Relaxed structures: F-43m AlP(100) on C2/c Bi2Ti4O11(100)

8 cells of AlP(100) on 2 of Bi2Ti4O11(100), with [011] along [010]; the film is strained by −1.6% and −3.3% in the plane and +2.3% along its normal. The learned potential PET-MAD placed the film on the substrate, for up to three pairs of terminations. DFT then relaxed up to 6 Å on each side of the interface, with the rest of the substrate held and the rest of the film rigid, and the same atoms of each slab alone.

The strained slab of F-43m AlP(100) alone (56 Al and 56 P atoms), relaxed in r2SCAN+rVV10:
112
Lattice="7.6026 0 0 0 14.9409 0 0 0 30.24" pbc="T T F"
Al 0.125 3.454 6.551
Al 3.927 7.19 6.551
Al 0.125 10.924 6.552
Al 3.927 14.659 6.551
P 0.129 1.277 6.657
P 3.93 1.895 6.657
P 3.93 5.013 6.657
P 0.129 5.631 6.657
P 0.129 8.747 6.657
P 3.93 9.366 6.657
P 3.93 12.482 6.658
P 0.129 13.101 6.658
Al 2.029 1.587 8.107
Al 5.831 1.586 8.107
Al 2.03 5.321 8.107
Al 5.831 5.322 8.107
Al 2.029 9.057 8.107
Al 5.831 9.056 8.107
Al 2.03 12.791 8.107
Al 5.831 12.793 8.107
P 2.017 3.454 9.54
P 5.844 3.454 9.54
P 2.042 7.189 9.54
P 5.819 7.189 9.54
P 2.017 10.924 9.54
P 5.844 10.924 9.54
P 2.043 14.66 9.54
P 5.819 14.66 9.54
Al 0.129 3.453 10.934
Al 3.931 3.453 10.919
Al 0.129 7.189 10.919
Al 3.93 7.189 10.934
Al 0.129 10.924 10.934
Al 3.931 10.924 10.919
Al 0.129 14.659 10.919
Al 3.93 14.659 10.934
P 0.128 1.586 12.341
P 3.929 1.586 12.341
P 0.128 5.321 12.341
P 3.929 5.321 12.341
P 0.128 9.056 12.341
P 3.929 9.056 12.341
P 0.128 12.791 12.341
P 3.929 12.791 12.341
Al 2.028 1.587 13.725
Al 5.83 1.587 13.725
Al 2.028 5.322 13.725
Al 5.83 5.322 13.725
Al 2.028 9.057 13.725
Al 5.83 9.057 13.725
Al 2.028 12.792 13.725
Al 5.83 12.792 13.725
P 2.029 3.453 15.137
P 5.83 3.453 15.137
P 2.029 7.189 15.137
P 5.83 7.189 15.137
P 2.029 10.924 15.137
P 5.83 10.924 15.137
P 2.029 14.659 15.137
P 5.83 14.659 15.137
Al 0.128 3.454 16.521
Al 3.929 3.454 16.521
Al 0.128 7.189 16.521
Al 3.929 7.189 16.521
Al 0.128 10.925 16.521
Al 3.929 10.925 16.521
Al 0.128 14.66 16.521
Al 3.929 14.66 16.521
P 0.128 1.586 17.932
P 3.929 1.586 17.932
P 0.128 5.321 17.932
P 3.929 5.321 17.932
P 0.128 9.056 17.932
P 3.929 9.056 17.932
P 0.128 12.791 17.932
P 3.929 12.791 17.932
Al 2.028 1.591 19.3
Al 5.829 1.589 19.324
Al 2.028 5.325 19.324
Al 5.829 5.326 19.3
Al 2.028 9.062 19.3
Al 5.829 9.06 19.324
Al 2.028 12.795 19.324
Al 5.829 12.797 19.3
P 2.03 3.439 20.721
P 5.831 3.474 20.72
P 2.03 7.21 20.72
P 5.831 7.174 20.721
P 2.03 10.909 20.721
P 5.831 10.945 20.72
P 5.831 14.644 20.721
P 2.03 14.68 20.72
Al 0.128 3.459 22.129
Al 3.931 3.457 22.127
Al 0.13 7.193 22.127
Al 3.929 7.194 22.129
Al 0.128 10.929 22.129
Al 3.931 10.928 22.127
Al 0.13 14.663 22.127
Al 3.929 14.665 22.129
Al 2.024 1.586 23.592
P 4.202 1.59 23.587
P 7.449 1.589 23.583
P 0.401 5.325 23.587
P 3.648 5.324 23.583
Al 5.825 5.321 23.592
Al 2.024 9.056 23.592
P 4.202 9.06 23.587
P 7.449 9.06 23.583
P 0.401 12.795 23.587
P 3.648 12.795 23.583
Al 5.825 12.792 23.592

The interface (56 Al, 24 Bi, 132 O, 56 P and 48 Ti atoms), relaxed in r2SCAN+rVV10:
316
Lattice="7.6026 0 0 0 14.9409 0 0 0 60.48" pbc="T T F"
O 0.897 12.089 7.746
O 4.698 12.089 7.746
Bi 2.529 13.514 7.86
Bi 6.33 13.514 7.86
O 0.992 0.028 8.537
O 4.793 0.028 8.537
O 2.89 9.566 8.966
O 6.692 9.566 8.966
Bi 0.699 11.033 9.557
Bi 4.5 11.033 9.557
O 2.816 12.539 9.725
O 6.617 12.539 9.725
O 0.941 7.75 10.147
O 4.742 7.75 10.147
Ti 2.821 8.238 10.227
Ti 6.622 8.238 10.227
Ti 0.943 0.494 10.3
Ti 4.745 0.494 10.3
O 2.855 0.276 10.457
O 6.657 0.276 10.457
O 2.841 6.326 11.053
O 6.643 6.326 11.053
O 0.959 2.046 11.315
O 4.76 2.046 11.315
O 0.952 13.799 11.291
O 4.753 13.799 11.291
Ti 0.947 6.221 11.57
Ti 4.748 6.221 11.57
O 2.845 9.29 11.649
O 6.646 9.29 11.649
Ti 2.845 13.602 11.624
Ti 6.646 13.602 11.624
O 0.912 4.558 12.328
O 4.714 4.558 12.328
O 2.929 11.907 12.352
O 6.731 11.907 12.352
Ti 0.952 2.815 12.927
Ti 4.753 2.815 12.927
O 0.939 7.163 13.066
O 4.741 7.163 13.066
Ti 2.844 10.309 13.185
Ti 6.645 10.309 13.185
O 2.853 14.481 13.185
O 6.654 14.481 13.185
O 2.848 2.563 13.362
O 6.649 2.563 13.362
O 0.956 10.121 13.526
O 4.757 10.121 13.526
O 0.937 1.188 14.365
O 4.739 1.188 14.365
O 2.864 8.659 14.365
O 6.665 8.659 14.365
Ti 2.821 0.916 14.474
Ti 6.622 0.916 14.474
Ti 0.98 8.387 14.474
Ti 4.782 8.387 14.474
Bi 3.107 5.431 14.929
Bi 6.908 5.431 14.929
Bi 0.695 12.902 14.929
Bi 4.496 12.902 14.929
O 0.98 3.974 15.018
O 4.781 3.974 15.018
O 2.821 11.444 15.018
O 6.623 11.444 15.018
O 0.902 6.822 15.699
O 4.704 6.822 15.699
O 2.899 14.292 15.699
O 6.7 14.292 15.699
O 2.803 1.829 16.269
O 6.604 1.829 16.269
O 0.998 9.3 16.269
O 4.8 9.3 16.269
O 2.881 4.677 16.95
O 6.682 4.677 16.95
O 0.921 12.148 16.95
O 4.722 12.148 16.95
Bi 1.206 3.22 17.039
Bi 5.007 3.22 17.039
Bi 2.595 10.691 17.039
Bi 6.397 10.691 17.039
Ti 2.881 0.265 17.494
Ti 6.682 0.265 17.494
Ti 0.92 7.735 17.494
Ti 4.722 7.735 17.494
O 2.838 7.463 17.603
O 6.639 7.463 17.603
O 0.963 14.934 17.603
O 4.765 14.934 17.603
O 0.942 5.995 18.473
O 4.744 5.995 18.473
O 2.859 13.466 18.473
O 6.66 13.466 18.473
Ti 2.851 5.801 18.838
Ti 6.653 5.801 18.838
Ti 0.95 13.271 18.838
Ti 4.751 13.271 18.838
O 2.848 1.547 18.852
O 6.65 1.547 18.852
O 0.953 9.018 18.852
O 4.754 9.018 18.852
O 2.763 4.129 19.629
O 6.564 4.129 19.629
O 1.038 11.599 19.629
O 4.84 11.599 19.629
Ti 2.851 2.457 20.42
Ti 6.653 2.457 20.42
O 2.848 6.71 20.405
O 6.65 6.71 20.405
Ti 0.95 9.927 20.42
Ti 4.751 9.927 20.42
O 0.953 14.181 20.405
O 4.754 14.181 20.405
O 0.942 2.263 20.784
O 4.744 2.263 20.784
O 2.859 9.733 20.784
O 6.66 9.733 20.784
O 2.838 0.794 21.654
O 6.639 0.794 21.654
O 0.963 8.265 21.654
O 4.765 8.265 21.654
Ti 0.92 0.523 21.763
Ti 4.722 0.523 21.763
Ti 2.881 7.993 21.763
Ti 6.682 7.993 21.763
Bi 1.206 5.038 22.218
Bi 5.007 5.038 22.218
Bi 2.595 12.508 22.218
Bi 6.397 12.508 22.218
O 2.881 3.58 22.308
O 6.682 3.58 22.308
O 0.921 11.051 22.308
O 4.722 11.051 22.308
O 2.803 6.428 22.988
O 6.604 6.428 22.988
O 0.998 13.899 22.988
O 4.8 13.899 22.988
O 0.902 1.436 23.558
O 4.704 1.436 23.558
O 2.899 8.906 23.558
O 6.7 8.906 23.558
O 0.98 4.284 24.239
O 4.781 4.284 24.239
O 2.821 11.754 24.239
O 6.623 11.754 24.239
Bi 3.107 2.826 24.328
Bi 6.908 2.826 24.328
Bi 0.695 10.297 24.328
Bi 4.496 10.297 24.328
Ti 2.821 7.341 24.783
Ti 6.622 7.341 24.783
Ti 0.98 14.812 24.783
Ti 4.782 14.812 24.783
O 0.948 7.092 24.859
O 4.752 7.088 24.871
O 2.842 14.578 24.966
O 6.651 14.573 24.965
O 2.85 5.618 25.735
O 6.655 5.609 25.756
O 0.943 13.132 25.811
O 4.745 13.175 25.895
O 0.91 1.267 26.078
O 4.711 1.281 26.073
Ti 0.959 5.422 26.115
Ti 4.757 5.441 26.132
O 2.916 8.61 26.161
O 6.685 8.585 26.179
Ti 2.83 12.918 26.296
Ti 6.651 12.907 26.282
O 2.948 11.22 26.909
O 6.728 11.194 26.885
O 4.605 3.841 26.972
O 0.912 3.853 27.059
Ti 0.899 2.107 27.607
O 1.01 6.523 27.56
O 4.758 6.454 27.648
Ti 4.709 2.143 27.666
Ti 2.933 9.539 27.663
Ti 6.709 9.535 27.668
O 2.669 13.727 27.903
O 6.722 13.708 27.898
O 2.77 1.95 28.042
O 6.611 1.941 28.02
O 1.025 9.466 28.136
O 4.843 9.478 28.175
O 4.675 0.434 28.686
Ti 6.581 0.253 28.944
Ti 2.792 0.265 28.963
O 0.88 0.674 29.013
Ti 1.054 7.602 28.96
Ti 4.851 7.583 29.042
O 2.928 8.119 29.046
O 6.757 8.062 29.096
O 4.691 2.95 29.699
Bi 3.353 4.708 29.933
O 1.264 6.344 30.276
O 4.719 6.435 30.381
O 6.295 0.433 30.744
O 2.966 0.48 30.799
O 1.54 3.599 30.925
Bi 7.439 4.91 30.931
Bi 4.741 1.712 31.417
Bi 1.034 1.485 31.925
O 4.254 4.292 31.909
P 4.179 10.028 32.824
O 6.678 2.458 32.882
P 0.602 13.603 32.855
P 0.079 6.302 33.102
P 3.925 4.537 33.448
Al 2.508 2.506 34.281
Al 1.999 5.789 34.315
Al 5.882 5.77 34.44
Al 6.267 2.417 34.526
Al 2.753 9.695 34.496
Al 5.608 9.661 34.485
Al 6.697 13.447 34.519
Al 2.032 13.482 34.583
P 2.537 0.5 35.747
P 2.244 7.762 35.72
P 6.172 0.412 35.765
P 5.973 7.765 35.801
P 6.182 11.552 35.799
P 2.312 11.56 35.872
P 2.156 4.105 35.974
P 6.105 4.106 36.065
Al 0.552 0.414 37.144
Al 0.341 7.832 37.138
Al 4.106 7.825 37.223
Al 4.255 11.596 37.225
Al 4.305 0.377 37.258
Al 4.108 4.092 37.282
Al 0.424 11.552 37.289
Al 0.374 4.11 37.426
P 0.402 9.662 38.643
P 4.203 9.713 38.638
P 0.423 13.485 38.616
P 0.414 2.176 38.692
P 4.21 2.226 38.684
P 0.402 6.046 38.689
P 4.193 5.977 38.669
P 4.23 13.444 38.654
Al 2.309 2.237 40.051
Al 6.111 2.237 40.051
Al 2.309 5.972 40.051
Al 6.111 5.972 40.051
Al 2.309 9.708 40.051
Al 6.111 9.708 40.051
Al 2.309 13.443 40.051
Al 6.111 13.443 40.051
P 2.309 0.368 41.462
P 6.111 0.368 41.462
P 2.309 4.104 41.462
P 6.111 4.104 41.462
P 2.309 7.839 41.462
P 6.111 7.839 41.462
P 2.309 11.574 41.462
P 6.111 11.574 41.462
Al 0.409 0.369 42.847
Al 4.21 0.369 42.847
Al 0.409 4.105 42.847
Al 4.21 4.105 42.847
Al 0.409 7.84 42.847
Al 4.21 7.84 42.847
Al 0.409 11.575 42.847
Al 4.21 11.575 42.847
P 0.409 2.236 44.258
P 4.21 2.236 44.258
P 0.409 5.971 44.258
P 4.21 5.971 44.258
P 0.409 9.707 44.258
P 4.21 9.707 44.258
P 0.409 13.442 44.258
P 4.21 13.442 44.258
Al 2.309 2.237 45.643
Al 6.111 2.237 45.643
Al 2.309 5.972 45.643
Al 6.111 5.972 45.643
Al 2.309 9.708 45.643
Al 6.111 9.708 45.643
Al 2.309 13.443 45.643
Al 6.111 13.443 45.643
P 2.308 0.369 47.036
P 6.11 4.105 47.036
P 2.308 7.84 47.036
P 6.11 11.575 47.036
P 6.108 0.37 47.061
P 2.307 4.105 47.061
P 6.108 7.84 47.061
P 2.307 11.575 47.061
Al 0.431 0.372 48.424
Al 4.184 0.374 48.429
Al 0.383 4.109 48.429
Al 4.232 4.107 48.424
Al 0.431 7.843 48.424
Al 4.184 7.844 48.429
Al 0.383 11.579 48.429
Al 4.232 11.578 48.424
P 0.408 2.238 49.848
P 4.21 5.973 49.848
P 0.408 9.708 49.848
P 4.21 13.444 49.848
P 4.206 2.242 49.852
P 0.404 5.978 49.852
P 4.206 9.713 49.852
P 0.404 13.448 49.852
Al 6.11 1.798 51.157
Al 2.306 2.695 51.16
Al 2.309 5.533 51.157
Al 6.107 6.43 51.16
Al 6.11 9.268 51.157
Al 2.306 10.165 51.16
Al 2.309 13.004 51.157
Al 6.107 13.9 51.16
P 6.074 0.379 52.87
P 2.272 4.114 52.87
P 6.074 7.85 52.87
P 2.272 11.585 52.87

The strained slab of F-43m AlP(100) alone (56 Al and 56 P atoms), relaxed in r2SCAN+rVV10:
112
Lattice="7.6026 0 0 0 14.9409 0 0 0 33.6" pbc="T T F"
P 3.951 2.671 6.766
P 0.15 6.407 6.767
P 3.952 10.144 6.766
P 0.15 13.877 6.766
Al 2.52 2.678 8.449
Al 2.521 10.149 8.449
Al 1.58 13.885 8.45
Al 6.322 13.884 8.45
Al 5.381 2.678 8.451
Al 1.58 6.414 8.451
Al 6.322 6.413 8.45
Al 5.381 10.149 8.45
P 2.05 0.811 9.794
P 5.853 0.81 9.794
P 2.051 4.546 9.794
P 5.851 4.546 9.795
P 2.05 8.282 9.794
P 5.853 8.281 9.794
P 2.051 12.017 9.793
P 5.851 12.017 9.795
Al 0.15 0.831 11.2
Al 3.951 0.791 11.199
Al 0.15 4.526 11.199
Al 3.951 4.566 11.2
Al 0.15 8.301 11.2
Al 3.951 8.261 11.199
Al 0.15 11.996 11.199
Al 3.951 12.036 11.2
P 0.149 2.679 12.622
P 3.951 2.678 12.602
P 0.149 6.413 12.602
P 3.951 6.414 12.622
P 0.149 10.149 12.622
P 3.951 10.148 12.602
P 0.149 13.884 12.602
P 3.951 13.884 12.622
Al 2.05 2.679 13.999
Al 5.851 2.679 13.999
Al 2.05 6.414 13.999
Al 5.851 6.414 13.999
Al 2.05 10.149 13.999
Al 5.851 10.149 13.999
Al 2.05 13.884 13.999
Al 5.851 13.884 13.999
P 2.05 0.81 15.41
P 5.852 0.81 15.41
P 2.05 4.545 15.41
P 5.852 4.545 15.41
P 2.05 8.28 15.41
P 5.852 8.28 15.41
P 2.05 12.016 15.41
P 5.852 12.016 15.41
Al 0.149 0.811 16.794
Al 3.951 0.811 16.794
Al 0.149 4.546 16.794
Al 3.951 4.546 16.794
Al 0.149 8.281 16.794
Al 3.951 8.281 16.794
Al 0.149 12.017 16.794
Al 3.951 12.017 16.794
P 0.149 2.678 18.206
P 3.951 2.678 18.206
P 0.149 6.413 18.206
P 3.951 6.413 18.206
P 0.149 10.148 18.206
P 3.951 10.148 18.206
P 0.149 13.883 18.206
P 3.951 13.883 18.206
Al 2.05 2.679 19.59
Al 5.851 2.679 19.59
Al 2.05 6.414 19.59
Al 5.851 6.414 19.59
Al 2.05 10.149 19.59
Al 5.851 10.149 19.59
Al 2.05 13.884 19.59
Al 5.851 13.884 19.59
P 2.049 0.811 20.983
P 5.848 0.811 21.009
P 2.047 4.546 21.009
P 5.851 4.546 20.983
P 2.049 8.281 20.983
P 5.848 8.282 21.009
P 2.047 12.017 21.009
P 5.851 12.016 20.983
Al 0.171 0.814 22.372
Al 3.925 0.815 22.377
Al 3.973 4.549 22.372
Al 0.124 4.55 22.377
Al 0.171 8.284 22.372
Al 3.925 8.286 22.377
Al 0.124 12.021 22.377
Al 3.973 12.019 22.372
P 0.149 2.679 23.795
P 3.946 2.684 23.799
P 0.145 6.419 23.799
P 3.95 6.415 23.795
P 0.149 10.15 23.795
P 3.946 10.154 23.799
P 0.145 13.889 23.799
P 3.95 13.885 23.795
Al 5.851 2.239 25.105
Al 2.046 3.136 25.108
Al 2.05 5.974 25.105
Al 5.848 6.872 25.108
Al 5.851 9.71 25.105
Al 2.046 10.607 25.108
Al 2.05 13.445 25.105
Al 5.848 14.342 25.108
P 5.814 0.821 26.817
P 2.013 4.556 26.817
P 5.814 8.291 26.817
P 2.013 12.026 26.817
